Relaxed structures: P6/mmm LaGa2(0001) on P63mc BeO(10-10)

6 cells of LaGa2(0001) on 8 of BeO(10-10), with [11-20] along [0001]; the film is strained by +1.9% and −3.4% in the plane and +1.1% along its normal. The learned potential PET-MAD placed the film on the substrate, for up to three pairs of terminations. DFT then relaxed up to 6 Å on each side of the interface, with the rest of the substrate held and the rest of the film rigid, and the same atoms of each slab alone.

The interface (112 Be, 36 Ga, 18 La and 112 O atoms), relaxed in r2SCAN+rVV10:
278
Lattice="0 4.3662 0 -21.5095 0 0 0 0 40.96" pbc="T T F"
O -18.822 2.743 6.674
O -16.133 2.743 6.674
O -13.445 2.743 6.674
O -10.756 2.743 6.674
O -8.067 2.743 6.674
O -5.379 2.743 6.674
O -2.69 2.743 6.674
O -0.001 2.743 6.674
Be -18.822 4.226 6.897
Be -16.134 4.226 6.897
Be -13.445 4.226 6.897
Be -10.756 4.226 6.897
Be -8.068 4.226 6.897
Be -5.379 4.226 6.897
Be -2.69 4.226 6.897
Be -0.002 4.226 6.897
Be -20.166 2.197 7.308
Be -17.477 2.197 7.308
Be -14.789 2.197 7.308
Be -12.1 2.197 7.308
Be -9.411 2.197 7.308
Be -6.723 2.197 7.308
Be -4.034 2.197 7.308
Be -1.345 2.197 7.308
O -20.167 0.538 7.374
O -17.478 0.538 7.374
O -14.79 0.538 7.374
O -12.101 0.538 7.374
O -9.412 0.538 7.374
O -6.724 0.538 7.374
O -4.035 0.538 7.374
O -1.346 0.538 7.374
O -20.166 2.722 8.966
O -17.478 2.722 8.966
O -14.789 2.722 8.966
O -12.1 2.722 8.966
O -9.412 2.722 8.966
O -6.723 2.722 8.966
O -4.034 2.722 8.966
O -1.345 2.722 8.966
Be -20.165 4.351 8.997
Be -17.477 4.351 8.997
Be -14.788 4.351 8.997
Be -12.099 4.351 8.997
Be -9.41 4.351 8.997
Be -6.722 4.351 8.997
Be -4.033 4.351 8.997
Be -1.344 4.351 8.997
O -18.821 0.537 9.725
O -16.132 0.537 9.725
O -13.444 0.537 9.725
O -10.755 0.537 9.725
O -8.066 0.537 9.725
O -5.377 0.537 9.725
O -2.689 0.537 9.725
O 0 0.537 9.725
Be -18.821 2.193 9.718
Be -16.133 2.193 9.718
Be -13.444 2.193 9.718
Be -10.755 2.193 9.718
Be -8.066 2.193 9.718
Be -5.378 2.193 9.718
Be -2.689 2.193 9.718
Be -0.001 2.193 9.718
Be -18.821 0 11.279
Be -16.132 0 11.279
Be -13.444 0 11.279
Be -10.755 0 11.279
Be -8.066 0 11.279
Be -5.377 0 11.279
Be -2.689 0 11.279
Be 0 0 11.279
O -18.821 2.716 11.279
O -16.132 2.716 11.279
O -13.444 2.716 11.279
O -10.755 2.716 11.279
O -8.066 2.716 11.279
O -5.377 2.716 11.279
O -2.689 2.716 11.279
O 0 2.716 11.279
O -20.165 0.533 12.056
O -17.477 0.533 12.056
O -14.788 0.533 12.056
O -12.099 0.533 12.056
O -9.41 0.533 12.056
O -6.722 0.533 12.056
O -4.033 0.533 12.056
O -1.344 0.533 12.056
Be -20.165 2.183 12.056
Be -17.477 2.183 12.056
Be -14.788 2.183 12.056
Be -12.099 2.183 12.056
Be -9.41 2.183 12.056
Be -6.722 2.183 12.056
Be -4.033 2.183 12.056
Be -1.344 2.183 12.056
Be -20.165 0 13.608
Be -17.477 0 13.608
Be -14.788 0 13.608
Be -12.099 0 13.608
Be -9.41 0 13.608
Be -6.722 0 13.608
Be -4.033 0 13.608
Be -1.344 0 13.608
O -20.165 2.716 13.608
O -17.477 2.716 13.608
O -14.788 2.716 13.608
O -12.099 2.716 13.608
O -9.41 2.716 13.608
O -6.722 2.716 13.608
O -4.033 2.716 13.608
O -1.344 2.716 13.608
O -18.821 0.533 14.384
O -16.132 0.533 14.384
O -13.443 0.533 14.384
O -10.755 0.533 14.384
O -8.066 0.533 14.384
O -5.377 0.533 14.384
O -2.689 0.533 14.384
O 0 0.533 14.384
Be -18.821 2.183 14.384
Be -16.132 2.183 14.384
Be -13.443 2.183 14.384
Be -10.755 2.183 14.384
Be -8.066 2.183 14.384
Be -5.377 2.183 14.384
Be -2.689 2.183 14.384
Be 0 2.183 14.384
Be -18.821 0 15.936
Be -16.132 0 15.936
Be -13.443 0 15.936
Be -10.755 0 15.936
Be -8.066 0 15.936
Be -5.377 0 15.936
Be -2.689 0 15.936
Be 0 0 15.936
O -18.821 2.716 15.936
O -16.132 2.716 15.936
O -13.443 2.716 15.936
O -10.755 2.716 15.936
O -8.066 2.716 15.936
O -5.377 2.716 15.936
O -2.689 2.716 15.936
O 0 2.716 15.936
O -20.165 0.533 16.712
O -17.477 0.533 16.712
O -14.788 0.533 16.712
O -12.099 0.533 16.712
O -9.41 0.533 16.712
O -6.722 0.533 16.712
O -4.033 0.533 16.712
O -1.344 0.533 16.712
Be -20.165 2.183 16.712
Be -17.477 2.183 16.712
Be -14.788 2.183 16.712
Be -12.099 2.183 16.712
Be -9.41 2.183 16.712
Be -6.722 2.183 16.712
Be -4.033 2.183 16.712
Be -1.344 2.183 16.712
O -14.786 2.721 18.247
O -6.723 2.721 18.246
Be -20.164 0.005 18.269
Be -17.479 0.006 18.28
Be -14.788 0.008 18.271
Be -12.092 0.006 18.279
Be -9.418 0.005 18.279
Be -6.723 0.008 18.271
Be -4.029 0.006 18.279
Be -1.348 0.004 18.269
O -20.164 2.719 18.257
O -17.484 2.713 18.279
O -12.086 2.717 18.276
O -9.424 2.715 18.276
O -4.026 2.713 18.279
O -1.346 2.718 18.257
O -16.136 0.54 19.044
O -13.438 0.54 19.025
O -8.073 0.542 19.025
O -5.373 0.539 19.043
O -0.002 0.532 19.01
Be -18.856 2.173 19.022
Be -16.103 2.18 19.006
Be -13.452 2.179 19.013
Be -8.057 2.181 19.013
Be -5.407 2.18 19.006
Be -2.654 2.174 19.022
Be 0 2.171 19.023
O -18.821 0.534 19.057
O -10.755 0.532 19.077
O -2.688 0.534 19.058
Be -10.755 2.171 19.05
O -13.463 2.734 20.546
O -8.045 2.734 20.549
O -0.001 2.716 20.546
Be -13.441 0.014 20.611
Be -8.068 0.014 20.612
O -16.125 2.722 20.59
O -5.385 2.724 20.59
Be -0.002 4.361 20.576
Be -18.848 0.005 20.699
Be -16.126 0.003 20.67
Be -10.754 0.021 20.724
Be -5.384 0.005 20.67
Be -2.663 0.005 20.699
O -18.831 2.716 20.659
O -10.755 2.722 20.73
O -2.679 2.716 20.658
Be -17.462 2.047 20.957
Be -4.048 2.047 20.958
Be -12.191 2.11 21.221
Be -9.32 2.111 21.218
O -20.198 0.534 21.343
O -14.777 0.538 21.316
O -6.733 0.539 21.318
O -1.313 0.533 21.344
O -17.483 0.587 21.388
O -12.114 0.574 21.394
O -9.395 0.576 21.395
O -4.027 0.588 21.389
Be -20.25 2.107 21.385
Be -14.77 2.12 21.404
Be -6.737 2.121 21.407
Be -1.261 2.107 21.388
La -0.004 0.045 23.641
La -14.225 0.027 23.742
La -7.281 0.028 23.742
La -10.75 1.726 23.855
La -17.91 1.892 23.876
La -3.599 1.891 23.877
Ga -16.683 4.169 25.827
Ga -4.828 4.165 25.813
Ga -19.13 4.197 25.908
Ga -2.381 4.197 25.919
Ga -20.301 2.023 25.996
Ga -1.21 2.023 25.999
Ga -11.956 4.143 26.006
Ga -9.552 4.132 25.973
Ga -15.535 1.998 26.065
Ga -13.114 1.984 26.052
Ga -8.392 1.974 26.07
Ga -5.97 1.993 26.082
La -17.926 2.007 28.239
La -3.578 2.006 28.242
La -21.507 4.189 28.215
La -14.348 4.167 28.237
La -7.161 4.164 28.235
La -10.755 1.985 28.279
Ga -20.3 1.992 30.479
Ga -15.547 1.994 30.477
Ga -13.131 1.992 30.479
Ga -8.377 1.994 30.477
Ga -5.961 1.992 30.479
Ga -1.208 1.994 30.477
Ga -19.132 4.178 30.477
Ga -16.715 4.175 30.479
Ga -11.962 4.178 30.477
Ga -9.546 4.175 30.479
Ga -4.793 4.178 30.477
Ga -2.376 4.175 30.479
La -17.918 1.993 32.664
La -10.748 1.993 32.664
La -3.578 1.993 32.664
La -21.503 4.176 32.664
La -14.333 4.176 32.664
La -7.163 4.176 32.664
Ga -20.297 1.983 34.617
Ga -15.55 1.983 34.621
Ga -13.127 1.983 34.617
Ga -8.38 1.983 34.621
Ga -5.957 1.983 34.617
Ga -1.21 1.983 34.621
Ga -19.135 4.166 34.621
Ga -16.712 4.166 34.617
Ga -11.965 4.166 34.621
Ga -9.542 4.166 34.617
Ga -4.795 4.166 34.621
Ga -2.372 4.166 34.617

The strained slab of P6/mmm LaGa2(0001) alone (36 Ga and 18 La atoms), relaxed in r2SCAN+rVV10:
54
Lattice="0 4.3662 0 -21.5095 0 0 0 0 24" pbc="T T F"
La -17.895 1.836 6.531
La -10.726 1.836 6.53
La -3.557 1.836 6.53
La -21.477 4.019 6.531
La -14.306 4.019 6.531
La -7.138 4.019 6.531
Ga -20.285 1.835 8.533
Ga -13.114 1.835 8.533
Ga -5.945 1.835 8.534
Ga -16.698 4.019 8.533
Ga -9.529 4.018 8.532
Ga -2.359 4.018 8.534
Ga -15.537 1.836 8.728
Ga -8.367 1.835 8.727
Ga -1.198 1.835 8.725
Ga -19.121 4.019 8.726
Ga -11.951 4.018 8.729
Ga -4.782 4.018 8.726
La -17.927 1.836 10.935
La -10.757 1.836 10.934
La -3.587 1.836 10.934
La -14.342 4.019 10.935
La -7.171 4.019 10.934
La -0.001 4.019 10.934
Ga -20.302 1.835 13.171
Ga -15.549 1.837 13.169
Ga -13.132 1.835 13.171
Ga -8.379 1.837 13.169
Ga -5.962 1.835 13.171
Ga -1.209 1.837 13.169
Ga -19.134 4.02 13.169
Ga -16.717 4.018 13.171
Ga -11.964 4.02 13.169
Ga -9.547 4.018 13.171
Ga -4.794 4.02 13.169
Ga -2.377 4.018 13.171
La -17.919 1.836 15.356
La -10.749 1.836 15.356
La -3.58 1.836 15.356
La -21.504 4.019 15.356
La -14.334 4.019 15.356
La -7.165 4.019 15.356
Ga -20.298 1.826 17.308
Ga -15.551 1.826 17.313
Ga -13.128 1.826 17.308
Ga -8.382 1.826 17.313
Ga -5.958 1.826 17.308
Ga -1.212 1.826 17.313
Ga -19.136 4.009 17.313
Ga -16.713 4.009 17.308
Ga -11.966 4.009 17.313
Ga -9.543 4.009 17.308
Ga -4.797 4.009 17.313
Ga -2.374 4.009 17.308

The interface (112 Be, 36 Ga, 18 La and 112 O atoms), relaxed in r2SCAN+rVV10:
278
Lattice="0 4.3662 0 -21.5095 0 0 0 0 40.96" pbc="T T F"
O -18.822 2.743 6.62
O -16.133 2.743 6.62
O -13.445 2.743 6.62
O -10.756 2.743 6.62
O -8.067 2.743 6.62
O -5.379 2.743 6.62
O -2.69 2.743 6.62
O -0.001 2.743 6.62
Be -18.822 4.226 6.842
Be -16.134 4.226 6.842
Be -13.445 4.226 6.842
Be -10.756 4.226 6.842
Be -8.068 4.226 6.842
Be -5.379 4.226 6.842
Be -2.69 4.226 6.842
Be -0.002 4.226 6.842
O -20.167 0.538 7.319
O -17.478 0.538 7.319
O -14.79 0.538 7.319
O -12.101 0.538 7.319
O -9.412 0.538 7.319
O -6.724 0.538 7.319
O -4.035 0.538 7.319
O -1.346 0.538 7.319
Be -20.166 2.197 7.254
Be -17.477 2.197 7.254
Be -14.789 2.197 7.254
Be -12.1 2.197 7.254
Be -9.411 2.197 7.254
Be -6.723 2.197 7.254
Be -4.034 2.197 7.254
Be -1.345 2.197 7.254
O -20.166 2.722 8.912
O -17.478 2.722 8.912
O -14.789 2.722 8.912
O -12.1 2.722 8.912
O -9.412 2.722 8.912
O -6.723 2.722 8.912
O -4.034 2.722 8.912
O -1.345 2.722 8.912
Be -20.165 4.351 8.943
Be -17.477 4.351 8.943
Be -14.788 4.351 8.943
Be -12.099 4.351 8.943
Be -9.41 4.351 8.943
Be -6.722 4.351 8.943
Be -4.033 4.351 8.943
Be -1.344 4.351 8.943
O -18.821 0.537 9.671
O -16.132 0.537 9.671
O -13.444 0.537 9.671
O -10.755 0.537 9.671
O -8.066 0.537 9.671
O -5.377 0.537 9.671
O -2.689 0.537 9.671
O 0 0.537 9.671
Be -18.821 2.193 9.664
Be -16.133 2.193 9.664
Be -13.444 2.193 9.664
Be -10.755 2.193 9.664
Be -8.066 2.193 9.664
Be -5.378 2.193 9.664
Be -2.689 2.193 9.664
Be -0.001 2.193 9.664
Be -18.821 0 11.225
Be -16.132 0 11.225
Be -13.444 0 11.225
Be -10.755 0 11.225
Be -8.066 0 11.225
Be -5.377 0 11.225
Be -2.689 0 11.225
Be 0 0 11.225
O -18.821 2.716 11.225
O -16.132 2.716 11.225
O -13.444 2.716 11.225
O -10.755 2.716 11.225
O -8.066 2.716 11.225
O -5.377 2.716 11.225
O -2.689 2.716 11.225
O 0 2.716 11.225
O -20.165 0.533 12.001
O -17.477 0.533 12.001
O -14.788 0.533 12.001
O -12.099 0.533 12.001
O -9.41 0.533 12.001
O -6.722 0.533 12.001
O -4.033 0.533 12.001
O -1.344 0.533 12.001
Be -20.165 2.183 12.001
Be -17.477 2.183 12.001
Be -14.788 2.183 12.001
Be -12.099 2.183 12.001
Be -9.41 2.183 12.001
Be -6.722 2.183 12.001
Be -4.033 2.183 12.001
Be -1.344 2.183 12.001
Be -20.165 0 13.553
Be -17.477 0 13.553
Be -14.788 0 13.553
Be -12.099 0 13.553
Be -9.41 0 13.553
Be -6.722 0 13.553
Be -4.033 0 13.553
Be -1.344 0 13.553
O -20.165 2.716 13.553
O -17.477 2.716 13.553
O -14.788 2.716 13.553
O -12.099 2.716 13.553
O -9.41 2.716 13.553
O -6.722 2.716 13.553
O -4.033 2.716 13.553
O -1.344 2.716 13.553
O -18.821 0.533 14.33
O -16.132 0.533 14.33
O -13.443 0.533 14.33
O -10.755 0.533 14.33
O -8.066 0.533 14.33
O -5.377 0.533 14.33
O -2.689 0.533 14.33
O 0 0.533 14.33
Be -18.821 2.183 14.33
Be -16.132 2.183 14.33
Be -13.443 2.183 14.33
Be -10.755 2.183 14.33
Be -8.066 2.183 14.33
Be -5.377 2.183 14.33
Be -2.689 2.183 14.33
Be 0 2.183 14.33
Be -18.821 0 15.882
Be -16.132 0 15.882
Be -13.443 0 15.882
Be -10.755 0 15.882
Be -8.066 0 15.882
Be -5.377 0 15.882
Be -2.689 0 15.882
Be 0 0 15.882
O -18.821 2.716 15.882
O -16.132 2.716 15.882
O -13.443 2.716 15.882
O -10.755 2.716 15.882
O -8.066 2.716 15.882
O -5.377 2.716 15.882
O -2.689 2.716 15.882
O 0 2.716 15.882
O -20.165 0.533 16.658
O -17.477 0.533 16.658
O -14.788 0.533 16.658
O -12.099 0.533 16.658
O -9.41 0.533 16.658
O -6.722 0.533 16.658
O -4.033 0.533 16.658
O -1.344 0.533 16.658
Be -20.165 2.183 16.658
Be -17.477 2.183 16.658
Be -14.788 2.183 16.658
Be -12.099 2.183 16.658
Be -9.41 2.183 16.658
Be -6.722 2.183 16.658
Be -4.033 2.183 16.658
Be -1.344 2.183 16.658
Be -20.166 0.007 18.226
Be -17.478 0.011 18.236
Be -14.787 0.009 18.219
Be -12.091 0.01 18.219
Be -9.407 0.005 18.215
Be -6.719 0.005 18.21
Be -4.037 0.009 18.209
Be -1.35 0.004 18.21
O -20.172 2.718 18.218
O -17.48 2.719 18.222
O -14.788 2.72 18.216
O -12.088 2.721 18.209
O -9.398 2.718 18.213
O -6.725 2.719 18.211
O -4.037 2.722 18.202
O -1.344 2.717 18.214
O -18.837 0.539 18.992
O -16.122 0.54 18.99
O -13.443 0.542 18.959
O -10.731 0.541 18.97
O -8.059 0.539 18.994
O -5.39 0.541 18.955
O -2.684 0.542 18.951
O -0.011 0.539 18.995
Be -18.826 2.176 18.98
Be -16.134 2.177 18.972
Be -13.43 2.178 18.961
Be -10.748 2.176 18.966
Be -8.061 2.178 18.962
Be -5.373 2.177 18.96
Be -2.703 2.178 18.958
Be -0.004 2.179 18.966
Be -2.743 0.021 20.55
O -13.428 2.735 20.549
O -10.725 2.729 20.538
O -5.384 2.738 20.529
O -2.703 2.739 20.529
Be -18.818 0.012 20.633
Be -16.133 0.02 20.625
Be -13.408 0.022 20.566
Be -10.762 0.011 20.589
Be -8.05 0.008 20.577
Be -5.345 0.019 20.56
Be -0.032 0.011 20.584
O -18.84 2.726 20.56
O -16.125 2.73 20.588
O -8.053 2.727 20.585
O -0.025 2.728 20.587
Be -14.765 2.102 21.103
Be -1.39 2.121 21.135
O -17.475 0.569 21.242
O -12.082 0.572 21.191
O -4.043 0.581 21.181
Be -20.171 2.126 21.214
Be -17.494 2.095 21.204
Be -12.067 2.103 21.22
Be -9.411 2.124 21.184
Be -6.692 2.128 21.162
Be -4.048 2.111 21.245
O -20.223 0.566 21.315
O -14.744 0.579 21.301
O -9.376 0.565 21.302
O -6.707 0.571 21.285
O -1.394 0.574 21.278
Ga -9.132 0.462 23.44
Ga -6.608 0.458 23.419
Ga -1.734 0.469 23.438
Ga -20.738 0.475 23.477
Ga -13.829 0.49 23.603
Ga -12.639 2.676 23.746
Ga -5.368 2.65 23.696
Ga -2.997 2.659 23.679
Ga -19.655 2.665 23.844
Ga -10.296 2.656 23.767
Ga -17.336 2.683 23.889
Ga -16.233 0.499 23.983
La -7.809 2.664 25.524
La -0.628 2.671 25.557
La -11.406 0.47 25.746
La -4.198 0.465 25.691
La -14.939 2.678 25.709
La -18.611 0.475 25.841
Ga -20.939 0.479 27.988
Ga -16.185 0.482 27.986
Ga -13.769 0.479 27.988
Ga -9.016 0.482 27.986
Ga -6.599 0.479 27.988
Ga -1.846 0.482 27.986
Ga -19.77 2.665 27.986
Ga -17.354 2.663 27.988
Ga -12.601 2.665 27.986
Ga -10.184 2.663 27.988
Ga -5.431 2.665 27.986
Ga -3.014 2.663 27.988
La -18.556 0.481 30.162
La -11.386 0.481 30.162
La -4.216 0.481 30.162
La -14.971 2.665 30.162
La -7.801 2.665 30.162
La -0.631 2.665 30.162
Ga -20.936 0.477 32.524
Ga -16.185 0.477 32.48
Ga -13.766 0.477 32.524
Ga -9.015 0.477 32.48
Ga -6.596 0.477 32.524
Ga -1.846 0.477 32.48
Ga -19.77 2.66 32.48
Ga -17.351 2.66 32.524
Ga -12.6 2.66 32.48
Ga -10.181 2.66 32.524
Ga -5.431 2.66 32.48
Ga -3.011 2.66 32.524
La -18.558 0.483 34.457
La -11.388 0.483 34.457
La -4.218 0.483 34.457
La -14.972 2.666 34.457
La -7.803 2.666 34.457
La -0.633 2.666 34.457

The strained slab of P6/mmm LaGa2(0001) alone (36 Ga and 18 La atoms), relaxed in r2SCAN+rVV10:
54
Lattice="0 4.3662 0 -21.5095 0 0 0 0 24" pbc="T T F"
Ga -21.003 0.513 6.566
Ga -16.245 0.513 6.567
Ga -13.834 0.513 6.566
Ga -9.075 0.513 6.567
Ga -6.664 0.513 6.566
Ga -1.905 0.513 6.567
Ga -19.83 2.696 6.567
Ga -17.418 2.696 6.566
Ga -12.66 2.696 6.567
Ga -10.249 2.696 6.566
Ga -5.49 2.696 6.567
Ga -3.079 2.696 6.566
La -18.625 0.513 8.518
La -11.455 0.513 8.518
La -4.285 0.513 8.518
La -15.04 2.697 8.518
La -7.87 2.697 8.518
La -0.7 2.697 8.518
Ga -21.002 0.512 10.852
Ga -16.248 0.514 10.85
Ga -13.832 0.512 10.852
Ga -9.079 0.514 10.85
Ga -6.662 0.512 10.852
Ga -1.909 0.514 10.85
Ga -19.833 2.698 10.85
Ga -17.417 2.695 10.852
Ga -12.664 2.698 10.85
Ga -10.247 2.695 10.852
Ga -5.494 2.698 10.85
Ga -3.077 2.695 10.852
La -18.619 0.514 13.026
La -11.449 0.514 13.026
La -4.279 0.514 13.026
La -15.034 2.697 13.026
La -7.864 2.697 13.026
La -0.694 2.697 13.026
Ga -16.248 0.51 15.344
Ga -9.079 0.51 15.344
Ga -1.909 0.51 15.344
Ga -19.833 2.693 15.344
Ga -12.663 2.693 15.344
Ga -5.494 2.693 15.344
Ga -20.999 0.51 15.388
Ga -13.829 0.51 15.388
Ga -6.659 0.51 15.388
Ga -17.414 2.693 15.388
Ga -10.244 2.693 15.388
Ga -3.074 2.693 15.388
La -18.62 0.516 17.321
La -11.451 0.516 17.321
La -4.281 0.516 17.321
La -15.036 2.699 17.321
La -7.866 2.699 17.321
La -0.696 2.699 17.321
